Relaxed structures from a DFT study of these cases:
- tetrakis(dimethylamido)hafnium adsorbed on a full inhibitor layer of 1,3-dimethylimidazol-2-ylidene (bound by IMe → C5H7N2* + ½ H2; 3.4 per nm²) on bare Cu(111)
- the reaction Hf(NMe2)4 → C8H23HfN4* + H* (by C-H scission; Hf(NMe2)4 = tetrakis(dimethylamido)hafnium) at a full inhibitor layer of 1,3-dimethylimidazol-2-ylidene (bound by IMe → C5H7N2* + ½ H2; 3.4 per nm²) on bare Cu(111)
- the reaction Hf(NMe2)4 → Hf(NMe2)3* + NMe2* (Hf(NMe2)4 = tetrakis(dimethylamido)hafnium) at a full inhibitor layer of 1,3-dimethylimidazol-2-ylidene (bound by IMe → C5H7N2* + ½ H2; 3.4 per nm²) on bare Cu(111)
- tetrakis(dimethylamido)hafnium adsorbed on a full inhibitor layer of 1,3-dimethylimidazol-2-ylidene (bound by IMe → C5H7N2* + ½ H2; 3.4 per nm²), less one molecule per cell, on bare Cu(111)
- the reaction Hf(NMe2)4 → C8H23HfN4* + H* (by C-H scission; Hf(NMe2)4 = tetrakis(dimethylamido)hafnium) at a full inhibitor layer of 1,3-dimethylimidazol-2-ylidene (bound by IMe → C5H7N2* + ½ H2; 3.4 per nm²), less one molecule per cell, on bare Cu(111)
- the reaction Hf(NMe2)4 → Hf(NMe2)3* + NMe2* (Hf(NMe2)4 = tetrakis(dimethylamido)hafnium) at a full inhibitor layer of 1,3-dimethylimidazol-2-ylidene (bound by IMe → C5H7N2* + ½ H2; 3.4 per nm²), less one molecule per cell, on bare Cu(111)

They can include metastable forms and reference structures, such as a clean host or a free molecule. Learned potentials proposed many of the starting structures, and made any amorphous part.

A slab (C25Cu108H35N10), relaxed in r2SCAN+rVV10 with the first 54 atoms held:
178
Lattice="13.0813 0 0 -6.5407 11.3288 0 0 0 25" pbc="T T F"
Cu 2.907 0 6
Cu 7.267 0 6
Cu 11.628 0 6
Cu 0.727 1.259 6
Cu 5.087 1.259 6
Cu 9.448 1.259 6
Cu -1.454 2.518 6
Cu 2.907 2.518 6
Cu 7.267 2.518 6
Cu 0.727 3.776 6
Cu 5.087 3.776 6
Cu 9.448 3.776 6
Cu -1.454 5.035 6
Cu 2.907 5.035 6
Cu 7.267 5.035 6
Cu -3.634 6.294 6
Cu 0.727 6.294 6
Cu 5.087 6.294 6
Cu -1.454 7.553 6
Cu 2.907 7.553 6
Cu 7.267 7.553 6
Cu -3.634 8.811 6
Cu 0.727 8.811 6
Cu 5.087 8.811 6
Cu -5.814 10.07 6
Cu -1.453 10.07 6
Cu 2.907 10.07 6
Cu 1.454 0 8.056
Cu 5.814 0 8.056
Cu 10.174 0 8.056
Cu -0.727 1.259 8.056
Cu 3.634 1.259 8.056
Cu 7.994 1.259 8.056
Cu 1.454 2.518 8.056
Cu 5.814 2.518 8.056
Cu 10.174 2.518 8.056
Cu -0.727 3.776 8.056
Cu 3.634 3.776 8.056
Cu 7.994 3.776 8.056
Cu -2.907 5.035 8.056
Cu 1.454 5.035 8.056
Cu 5.814 5.035 8.056
Cu -0.727 6.294 8.056
Cu 3.634 6.294 8.056
Cu 7.994 6.294 8.056
Cu -2.907 7.553 8.056
Cu 1.454 7.553 8.056
Cu 5.814 7.553 8.056
Cu -5.087 8.811 8.056
Cu -0.727 8.811 8.056
Cu 3.634 8.811 8.056
Cu -2.907 10.07 8.056
Cu 1.454 10.07 8.056
Cu 5.814 10.07 8.056
Cu 2.158 1.242 10.053
Cu 6.546 1.23 10.071
Cu -0.032 2.5 10.078
Cu 4.353 2.511 10.065
Cu 8.731 2.485 10.08
Cu 2.182 3.781 10.103
Cu 6.528 3.764 10.083
Cu 10.899 3.752 10.088
Cu -0.026 5.024 10.068
Cu 8.726 5.061 10.104
Cu 2.184 6.247 10.104
Cu 6.53 6.284 10.079
Cu -4.343 7.547 10.129
Cu -0.031 7.533 10.103
Cu 4.363 7.524 10.084
Cu 2.187 8.805 10.096
Cu 6.534 8.804 10.069
Cu -4.358 10.049 10.068
Cu -0.002 10.041 10.087
Cu -2.178 11.294 10.072
Cu 2.193 11.307 10.142
Cu 6.493 11.309 10.105
Cu 10.888 1.246 10.24
Cu 4.343 5.037 10.155
Cu -2.212 6.333 10.204
Cu -2.181 8.804 10.212
Cu 4.326 10.093 10.188
Cu 9.436 3.773 12.044
Cu 2.895 0.021 12.053
Cu 0.739 1.237 12.061
Cu 5.071 1.28 12.068
Cu 2.893 2.461 12.053
Cu 7.233 2.513 12.087
Cu 5.069 3.709 12.141
Cu 0.721 3.766 12.066
Cu -1.46 5.045 12.082
Cu 7.239 4.985 12.074
Cu 0.759 6.225 12.089
Cu 2.919 7.46 12.055
Cu 7.25 7.546 12.061
Cu 0.741 8.748 12.078
Cu 5.089 8.775 12.066
Cu 7.265 10.047 12.081
Cu 0.701 11.314 12.085
Cu -1.429 2.564 12.235
Cu 5.124 6.29 12.22
Cu -3.671 8.865 12.211
Cu -1.42 10.15 12.196
Cu 9.369 1.255 12.263
Cu 2.869 9.962 12.311
Cu 2.922 4.919 12.405
Cu 9.388 6.276 12.374
Cu -1.388 7.555 12.375
Cu 5.136 11.284 12.375
C -4.152 9.132 14.131
C -1.037 10.488 14.129
C 8.832 1.253 14.198
C -1.138 2.728 14.194
H 1.633 2.682 14.185
C 3.628 4.433 14.219
C 5.514 6.084 14.16
C 2.454 10.08 14.222
C 11.99 0.229 14.3
H 9.072 4.015 14.273
C 8.962 6.623 14.277
C -1.065 7.979 14.277
H 5.037 8.99 14.315
H -5.082 9.675 14.343
H 7.858 1.706 14.428
H -1.529 5.368 14.397
H 6.533 5.745 14.36
H 3.236 7.473 14.359
H -0.122 11.027 14.394
H -0.275 3.333 14.474
H -1.861 11.084 14.54
H 11.068 3.228 14.612
H -3.356 9.72 14.588
H 9.592 1.861 14.693
H 5.408 7.034 14.68
H 1.513 7.324 14.695
N 4.633 5.129 14.823
N -4.222 7.857 14.849
N 12.073 1.453 14.887
N -1.005 9.216 14.85
N 2.312 11.276 14.856
H 2.729 1.569 14.998
C 2.219 2.531 15.093
H 0.09 5.362 15.114
C 2.453 7.726 15.078
N 3.178 3.603 15.221
N 2.375 9.162 15.234
C 8.735 4.329 15.265
C -0.943 5.694 15.26
N 8.816 5.768 15.339
N -1.012 7.129 15.349
H 6.492 8.815 15.318
C 5.497 9.255 15.272
H 7.702 3.99 15.389
N 5.55 10.692 15.356
H 1.563 2.516 15.965
H 9.363 3.877 16.037
H 2.69 7.272 16.043
C 4.797 4.757 16.136
H 4.891 8.865 16.092
H -1.352 5.256 16.172
C -4.41 7.769 16.209
C -0.941 9.131 16.222
C 2.171 11.109 16.213
C 12.213 1.351 16.255
C 3.883 3.789 16.387
C 8.635 6.452 16.522
C -0.936 7.816 16.54
C 2.212 9.777 16.455
C 12.232 0.03 16.552
H 5.543 5.216 16.763
H -4.481 8.648 16.826
H -0.89 10.01 16.839
H 8.599 0.618 16.879
H -0.804 2.222 16.884
H 3.673 3.219 17.276
H 2.121 9.216 17.37
H 8.509 5.945 17.464
H -0.906 7.311 17.492
H 5.772 10.839 17.491

A slab (C28Cu108H52HfN12), relaxed in r2SCAN+rVV10 with the first 54 atoms held:
201
Lattice="13.0813 0 0 -6.5407 11.3288 0 0 0 30" pbc="T T F"
Cu 2.907 0 6
Cu 7.267 0 6
Cu 11.628 0 6
Cu 0.727 1.259 6
Cu 5.087 1.259 6
Cu 9.448 1.259 6
Cu -1.454 2.518 6
Cu 2.907 2.518 6
Cu 7.267 2.518 6
Cu 0.727 3.776 6
Cu 5.087 3.776 6
Cu 9.448 3.776 6
Cu -1.454 5.035 6
Cu 2.907 5.035 6
Cu 7.267 5.035 6
Cu -3.634 6.294 6
Cu 0.727 6.294 6
Cu 5.087 6.294 6
Cu -1.454 7.553 6
Cu 2.907 7.553 6
Cu 7.267 7.553 6
Cu -3.634 8.811 6
Cu 0.727 8.811 6
Cu 5.087 8.811 6
Cu -5.814 10.07 6
Cu -1.453 10.07 6
Cu 2.907 10.07 6
Cu 1.454 0 8.056
Cu 5.814 0 8.056
Cu 10.174 0 8.056
Cu -0.727 1.259 8.056
Cu 3.634 1.259 8.056
Cu 7.994 1.259 8.056
Cu 1.454 2.518 8.056
Cu 5.814 2.518 8.056
Cu 10.174 2.518 8.056
Cu -0.727 3.776 8.056
Cu 3.634 3.776 8.056
Cu 7.994 3.776 8.056
Cu -2.907 5.035 8.056
Cu 1.454 5.035 8.056
Cu 5.814 5.035 8.056
Cu -0.727 6.294 8.056
Cu 3.634 6.294 8.056
Cu 7.994 6.294 8.056
Cu -2.907 7.553 8.056
Cu 1.454 7.553 8.056
Cu 5.814 7.553 8.056
Cu -5.087 8.811 8.056
Cu -0.727 8.811 8.056
Cu 3.634 8.811 8.056
Cu -2.907 10.07 8.056
Cu 1.454 10.07 8.056
Cu 5.814 10.07 8.056
Cu 0.003 0.011 10.106
Cu 2.146 1.243 10.099
Cu 6.545 1.229 10.088
Cu 10.901 1.246 10.08
Cu 4.353 2.526 10.1
Cu 8.708 2.51 10.07
Cu 2.159 3.767 10.097
Cu 6.495 3.755 10.109
Cu 10.899 3.761 10.08
Cu -0.004 5.003 10.105
Cu 8.718 5.053 10.116
Cu -2.216 6.276 10.115
Cu 2.174 6.279 10.087
Cu 6.512 6.281 10.106
Cu 4.357 7.518 10.102
Cu -0.003 7.567 10.111
Cu -2.19 8.798 10.084
Cu 2.151 8.795 10.128
Cu 6.528 8.783 10.075
Cu -4.361 10.035 10.092
Cu 4.347 10.053 10.074
Cu -2.187 11.307 10.064
Cu 2.163 11.317 10.097
Cu 0.018 2.51 10.168
Cu 4.37 5.019 10.159
Cu -4.34 7.542 10.164
Cu 0.026 10.054 10.164
Cu 5.072 1.213 12.05
Cu 2.897 0.001 12.068
Cu 9.463 1.267 12.09
Cu 2.879 2.489 12.069
Cu 7.266 2.52 12.08
Cu 11.6 2.505 12.121
Cu 9.443 3.746 12.096
Cu -1.49 5.008 12.103
Cu 2.872 5.034 12.102
Cu 7.232 4.999 12.066
Cu 0.711 6.284 12.078
Cu -1.472 7.512 12.069
Cu 2.887 7.534 12.116
Cu 7.246 7.54 12.108
Cu 5.065 8.818 12.098
Cu 2.916 10.049 12.106
Cu 7.24 10.014 12.053
Cu -1.449 10.068 12.086
Cu 5.049 11.308 12.1
Cu 7.298 0.056 12.247
Cu -3.593 8.867 12.242
Cu 0.69 1.177 12.308
Cu 5.043 3.697 12.326
Cu 0.73 3.785 12.288
Cu 5.069 6.312 12.275
Cu 9.394 6.26 12.369
Cu 0.719 8.777 12.368
C 7.602 0.167 14.22
C 0.826 1.299 14.241
C -3.11 8.989 14.191
H 5.087 1.141 14.335
C 1.028 3.79 14.268
C 4.757 3.848 14.253
C 5.015 6.345 14.267
C 9.103 6.647 14.267
C 0.496 9.074 14.289
H -5.605 9.85 14.259
H 8.674 0.229 14.436
H 7.267 4.526 14.442
H -2.038 9.035 14.401
H 0.728 6.418 14.516
H 1.91 4.34 14.615
H 4.233 7.023 14.619
H 7.137 1.037 14.692
H 8.886 3.872 14.693
H 0.145 4.296 14.675
H 5.969 6.725 14.657
H -3.549 9.874 14.661
H 3.377 1.252 14.767
H -1.021 6.565 14.757
N 1.057 2.469 14.893
N 4.765 5.047 14.897
N -3.647 7.817 14.882
H 5.856 10.238 14.852
N 0.556 10.3 14.883
H 10.978 0.748 15.03
H 9.844 2.093 14.988
C 4.387 1.505 15.092
H 11.574 2.408 15.11
C 8.122 4.521 15.123
C 6.92 10.312 15.082
N 0.769 0.367 15.242
C -0.043 6.809 15.184
N 4.538 2.937 15.253
N 8.642 5.86 15.287
N 0.138 8.237 15.31
H 4.081 9.143 15.267
C 10.774 1.737 15.451
H 4.602 1.018 16.044
H 7.132 9.776 16.006
H 2.886 10.225 15.981
H 7.804 4.138 16.094
C 4.554 4.89 16.248
H 0.059 6.35 16.168
C -3.888 7.756 16.236
C 3.531 9.363 16.194
C 0.221 10.229 16.216
C 1.146 2.274 16.254
H 2.861 8.512 16.396
C 0.96 0.949 16.476
C 4.409 3.561 16.474
C 8.685 6.524 16.492
C -0.053 8.927 16.485
H 5.795 8.122 16.85
N 10.693 1.689 16.894
H 1.334 3.09 16.93
H 4.532 5.731 16.918
H -3.677 8.587 16.887
H 0.274 11.089 16.86
H -1.501 3.577 17.231
H 9.81 3.602 17.171
N 4.407 9.65 17.314
H 0.923 0.375 17.388
H 4.214 3.008 17.378
H 8.341 6.072 17.408
H -0.347 8.435 17.396
C 10.675 3.005 17.494
C 5.213 8.518 17.696
H 4.592 7.686 18.071
Hf 10.615 0.13 18.166
H 5.913 8.795 18.489
H 8.204 2.057 18.604
H 10.635 2.939 18.59
H 6.827 0.953 18.725
N 8.73 0.062 18.996
H -0.073 2.079 19.002
C 7.827 1.18 19.136
H 0.661 9.948 19.228
H 2.307 9.343 19.444
N 12.004 0.36 19.647
C 1.657 10.204 19.626
C -0.105 1.405 19.861
H 0.909 0.998 20.004
H 7.672 1.463 20.19
H 4.613 10.023 20.617
H 1.544 10.321 20.716
H -0.336 2.005 20.755
C 5.376 10.793 20.782
H 6.327 10.27 20.964
H 5.109 11.323 21.709

A slab (C28Cu108H52HfN12), relaxed in r2SCAN+rVV10 with the first 54 atoms held:
201
Lattice="13.0813 0 0 -6.5407 11.3288 0 0 0 30" pbc="T T F"
Cu 2.907 0 6
Cu 7.267 0 6
Cu 11.628 0 6
Cu 0.727 1.259 6
Cu 5.087 1.259 6
Cu 9.448 1.259 6
Cu -1.454 2.518 6
Cu 2.907 2.518 6
Cu 7.267 2.518 6
Cu 0.727 3.776 6
Cu 5.087 3.776 6
Cu 9.448 3.776 6
Cu -1.454 5.035 6
Cu 2.907 5.035 6
Cu 7.267 5.035 6
Cu -3.634 6.294 6
Cu 0.727 6.294 6
Cu 5.087 6.294 6
Cu -1.454 7.553 6
Cu 2.907 7.553 6
Cu 7.267 7.553 6
Cu -3.634 8.811 6
Cu 0.727 8.811 6
Cu 5.087 8.811 6
Cu -5.814 10.07 6
Cu -1.453 10.07 6
Cu 2.907 10.07 6
Cu 1.454 0 8.056
Cu 5.814 0 8.056
Cu 10.174 0 8.056
Cu -0.727 1.259 8.056
Cu 3.634 1.259 8.056
Cu 7.994 1.259 8.056
Cu 1.454 2.518 8.056
Cu 5.814 2.518 8.056
Cu 10.174 2.518 8.056
Cu -0.727 3.776 8.056
Cu 3.634 3.776 8.056
Cu 7.994 3.776 8.056
Cu -2.907 5.035 8.056
Cu 1.454 5.035 8.056
Cu 5.814 5.035 8.056
Cu -0.727 6.294 8.056
Cu 3.634 6.294 8.056
Cu 7.994 6.294 8.056
Cu -2.907 7.553 8.056
Cu 1.454 7.553 8.056
Cu 5.814 7.553 8.056
Cu -5.087 8.811 8.056
Cu -0.727 8.811 8.056
Cu 3.634 8.811 8.056
Cu -2.907 10.07 8.056
Cu 1.454 10.07 8.056
Cu 5.814 10.07 8.056
Cu 0.004 0.011 10.107
Cu 2.146 1.242 10.099
Cu 6.546 1.228 10.088
Cu 10.902 1.246 10.08
Cu 4.354 2.526 10.1
Cu 8.708 2.51 10.07
Cu 2.16 3.767 10.097
Cu 6.495 3.754 10.108
Cu 10.9 3.761 10.08
Cu -0.003 5.002 10.104
Cu 8.719 5.052 10.117
Cu -2.215 6.275 10.116
Cu 2.174 6.278 10.087
Cu 6.512 6.281 10.105
Cu 4.357 7.518 10.101
Cu -0.003 7.567 10.111
Cu -2.19 8.798 10.085
Cu 2.152 8.795 10.128
Cu 6.529 8.783 10.074
Cu -4.36 10.034 10.093
Cu 4.347 10.053 10.074
Cu -2.187 11.306 10.064
Cu 2.164 11.317 10.097
Cu 0.019 2.509 10.17
Cu 4.369 5.019 10.16
Cu -4.34 7.541 10.165
Cu 0.027 10.054 10.164
Cu 5.072 1.212 12.049
Cu 2.899 0 12.069
Cu 9.463 1.265 12.09
Cu 2.879 2.489 12.07
Cu 7.267 2.52 12.079
Cu 11.602 2.503 12.122
Cu 9.444 3.744 12.097
Cu -1.488 5.007 12.103
Cu 2.871 5.033 12.103
Cu 7.231 4.998 12.066
Cu 0.71 6.284 12.078
Cu -1.473 7.511 12.071
Cu 2.887 7.534 12.115
Cu 7.245 7.539 12.108
Cu 5.066 8.818 12.097
Cu 2.917 10.047 12.107
Cu 7.242 10.012 12.055
Cu -1.448 10.067 12.086
Cu 5.051 11.306 12.1
Cu 7.298 0.055 12.248
Cu -3.592 8.864 12.245
Cu 0.693 1.175 12.311
Cu 5.043 3.697 12.324
Cu 0.732 3.784 12.287
Cu 5.069 6.311 12.275
Cu 9.393 6.256 12.373
Cu 0.719 8.776 12.369
C 7.602 0.167 14.222
C 0.83 1.301 14.245
C -3.118 8.981 14.196
H 5.086 1.137 14.324
C 1.041 3.791 14.265
C 4.758 3.85 14.251
C 5.007 6.349 14.266
C 9.09 6.641 14.27
C 0.499 9.075 14.291
H -5.613 9.854 14.27
H 8.674 0.231 14.439
H 7.272 4.513 14.416
H -2.046 9.02 14.408
H 0.723 6.424 14.498
H 1.923 4.341 14.612
H 4.213 7.015 14.613
H 7.136 1.037 14.693
H 8.881 3.86 14.722
H 0.158 4.3 14.671
H 5.953 6.744 14.66
H -3.552 9.869 14.664
H 3.382 1.261 14.774
H -1.021 6.556 14.786
N 1.066 2.472 14.893
N 4.775 5.048 14.897
N -3.663 7.812 14.885
H 5.847 10.249 14.851
N 0.556 10.3 14.885
H 10.973 0.742 15.018
H 9.871 2.111 14.955
C 4.397 1.506 15.089
H 11.605 2.39 15.098
C 8.106 4.515 15.123
C 6.909 10.319 15.089
N 0.762 0.373 15.248
C -0.033 6.808 15.187
N 4.56 2.936 15.252
N 8.621 5.857 15.287
N 0.142 8.236 15.31
H 4.096 9.134 15.293
C 10.787 1.738 15.431
H 4.617 1.014 16.038
H 7.115 9.784 16.015
H 2.885 10.225 15.962
H 7.758 4.145 16.088
H 0.1 6.349 16.167
C -3.914 7.753 16.237
C 3.523 9.366 16.203
C 0.222 10.227 16.218
C 1.145 2.28 16.256
C 4.594 4.887 16.252
H 2.85 8.515 16.399
C 0.949 0.958 16.482
C 4.455 3.557 16.478
C 8.657 6.521 16.492
C -0.05 8.925 16.486
N 10.686 1.7 16.874
H 1.334 3.098 16.93
H 4.587 5.727 16.925
H 5.782 8.151 16.909
H -3.708 8.585 16.889
H 0.275 11.087 16.864
H 9.852 3.639 17.121
H -1.462 3.564 17.22
N 4.373 9.668 17.339
H 0.902 0.387 17.395
H 4.287 3.001 17.385
H 8.307 6.07 17.405
H -0.345 8.431 17.396
C 10.693 3.021 17.466
C 5.182 8.547 17.743
H 4.562 7.711 18.112
Hf 10.56 0.159 18.164
H 5.866 8.835 18.546
H 8.21 2.141 18.56
H 10.627 2.964 18.561
H 6.794 1.088 18.665
N 8.66 0.129 18.964
H -0.078 2.061 19.006
C 7.796 1.279 19.089
H 0.547 10.062 19.194
H 2.173 9.416 19.45
C 1.544 10.298 19.604
N 11.91 0.406 19.674
C -0.165 1.418 19.885
H 0.825 0.974 20.076
H 7.637 1.57 20.14
H 4.427 10.134 20.665
H 1.415 10.44 20.69
H -0.399 2.058 20.751
C 5.215 10.877 20.831
H 6.14 10.324 21.056
H 11.483 0.116 21.734

A slab (C28Cu108H52HfN12), relaxed in r2SCAN+rVV10 with the first 54 atoms held:
201
Lattice="13.0813 0 0 -6.5407 11.3288 0 0 0 30" pbc="T T F"
Cu 2.907 0 6
Cu 7.267 0 6
Cu 11.628 0 6
Cu 0.727 1.259 6
Cu 5.087 1.259 6
Cu 9.448 1.259 6
Cu -1.454 2.518 6
Cu 2.907 2.518 6
Cu 7.267 2.518 6
Cu 0.727 3.776 6
Cu 5.087 3.776 6
Cu 9.448 3.776 6
Cu -1.454 5.035 6
Cu 2.907 5.035 6
Cu 7.267 5.035 6
Cu -3.634 6.294 6
Cu 0.727 6.294 6
Cu 5.087 6.294 6
Cu -1.454 7.553 6
Cu 2.907 7.553 6
Cu 7.267 7.553 6
Cu -3.634 8.811 6
Cu 0.727 8.811 6
Cu 5.087 8.811 6
Cu -5.814 10.07 6
Cu -1.453 10.07 6
Cu 2.907 10.07 6
Cu 1.454 0 8.056
Cu 5.814 0 8.056
Cu 10.174 0 8.056
Cu -0.727 1.259 8.056
Cu 3.634 1.259 8.056
Cu 7.994 1.259 8.056
Cu 1.454 2.518 8.056
Cu 5.814 2.518 8.056
Cu 10.174 2.518 8.056
Cu -0.727 3.776 8.056
Cu 3.634 3.776 8.056
Cu 7.994 3.776 8.056
Cu -2.907 5.035 8.056
Cu 1.454 5.035 8.056
Cu 5.814 5.035 8.056
Cu -0.727 6.294 8.056
Cu 3.634 6.294 8.056
Cu 7.994 6.294 8.056
Cu -2.907 7.553 8.056
Cu 1.454 7.553 8.056
Cu 5.814 7.553 8.056
Cu -5.087 8.811 8.056
Cu -0.727 8.811 8.056
Cu 3.634 8.811 8.056
Cu -2.907 10.07 8.056
Cu 1.454 10.07 8.056
Cu 5.814 10.07 8.056
Cu -0.002 0.006 10.106
Cu 2.136 1.233 10.096
Cu 6.535 1.248 10.083
Cu 10.895 1.245 10.075
Cu 4.358 2.525 10.098
Cu 8.698 2.51 10.074
Cu 2.152 3.765 10.097
Cu 10.893 3.763 10.072
Cu 0.008 5.008 10.088
Cu 4.37 5.001 10.143
Cu -2.2 6.272 10.091
Cu 2.187 6.287 10.084
Cu 6.536 6.273 10.105
Cu 4.36 7.529 10.055
Cu -0.002 7.568 10.1
Cu -2.193 8.798 10.098
Cu 2.152 8.79 10.148
Cu 6.522 8.782 10.08
Cu -4.357 10.023 10.098
Cu 4.35 10.042 10.084
Cu -2.189 11.309 10.067
Cu 2.154 11.318 10.092
Cu 0.014 2.506 10.162
Cu 6.515 3.79 10.157
Cu 8.697 5.061 10.172
Cu -4.322 7.534 10.172
Cu 0.015 10.064 10.155
Cu 5.051 1.213 12.056
Cu 9.458 1.257 12.098
Cu 2.846 2.475 12.055
Cu 7.267 2.531 12.09
Cu 11.593 2.486 12.105
Cu 9.439 3.73 12.079
Cu -1.44 4.994 12.062
Cu 2.885 5.019 12.099
Cu 0.745 6.302 12.064
Cu 5.068 6.283 12.15
Cu -1.438 7.521 12.061
Cu 2.929 7.526 12.147
Cu 7.286 7.561 12.086
Cu 7.241 10.022 12.053
Cu -1.476 10.063 12.096
Cu 2.902 10.076 12.097
Cu -3.658 11.319 12.069
Cu 5.038 11.298 12.096
Cu 7.269 0.072 12.216
Cu 5.069 8.797 12.155
Cu 0.672 1.177 12.324
Cu 4.994 3.678 12.342
Cu 0.72 3.792 12.284
Cu 7.233 5.062 12.278
Cu -3.568 6.243 12.34
Cu -3.618 8.84 12.305
Cu 0.711 8.811 12.354
H 4.407 7.551 13.106
C 7.375 0.314 14.191
C 6.822 5.401 14.226
C 0.479 1.338 14.256
C 5.258 3.484 14.276
C 0.82 3.816 14.278
C -3.165 6.422 14.253
C -3.184 8.933 14.266
C 0.416 9.18 14.26
H 7.218 9.912 14.332
H 3.123 1.858 14.372
H 6.177 6.275 14.393
H 2.538 7.948 14.378
H 8.405 0.539 14.494
H 9.143 3.748 14.543
H 10.908 3.708 14.511
H -2.242 9.449 14.485
H 6.746 1.116 14.585
H 1.798 4.178 14.618
H 1.021 6.546 14.64
H -0.734 6.552 14.593
H 0.061 4.493 14.679
H 5.522 10.208 14.669
H 4.338 0.66 14.822
H 7.752 5.603 14.754
H 3.889 5.933 14.821
H -3.965 9.495 14.789
N 0.585 2.523 14.914
N 6.19 4.265 14.884
N -3.1 7.616 14.907
N 0.442 10.404 14.859
C 3.853 1.588 15.138
C 10.044 4.053 15.087
C 3.208 8.394 15.101
H 3.277 9.478 15.118
C 6.533 10.347 15.067
C 0.129 6.885 15.172
N 0.282 0.423 15.257
N 4.818 2.658 15.279
N -3.011 5.493 15.253
N 0.146 8.322 15.293
C 3.674 6.213 15.862
N 3.818 7.661 16.024
H 6.643 9.83 16.022
H 3.34 1.439 16.09
H 10.049 3.587 16.073
H 2.653 5.89 16.09
C 6.363 3.913 16.202
H 0.1 6.447 16.17
C 0.179 10.31 16.206
C 0.458 2.356 16.274
C -2.923 7.436 16.26
C 0.262 1.032 16.493
C 5.499 2.895 16.453
H 4.356 5.678 16.524
C -2.869 6.1 16.482
C -0.003 8.995 16.484
H 4.29 11.003 16.581
H 7.6 7.722 16.686
H 7.069 4.418 16.84
H 0.145 11.184 16.835
H 9.172 0.204 16.864
H -2.854 8.272 16.935
H 0.528 3.185 16.957
H 6.227 6.722 17.137
H 5.309 2.326 17.348
H 0.107 0.477 17.402
H -2.743 5.531 17.388
H -0.245 8.487 17.403
C 3.576 11.282 17.367
C 6.973 7.423 17.535
H 10.508 0.868 17.836
Hf 4.334 8.46 17.919
H -5.095 9.865 18.025
H 7.607 6.86 18.237
N 6.331 8.556 18.182
H 1.815 7.445 18.349
N 3.411 10.21 18.334
H 2.099 5.747 18.759
C 7.287 9.459 18.773
H 1.481 10.788 18.969
C 2.277 6.78 19.092
N 3.693 7.067 19.225
H 6.776 10.296 19.255
C 2.476 10.56 19.379
H 7.894 8.951 19.537
H 4.267 5.128 19.829
H 9.351 0.118 19.936
H 1.737 6.927 20.039
C 4.362 6.179 20.144
H 2.37 9.737 20.089
H 5.424 6.424 20.198
H 3.943 6.254 21.158
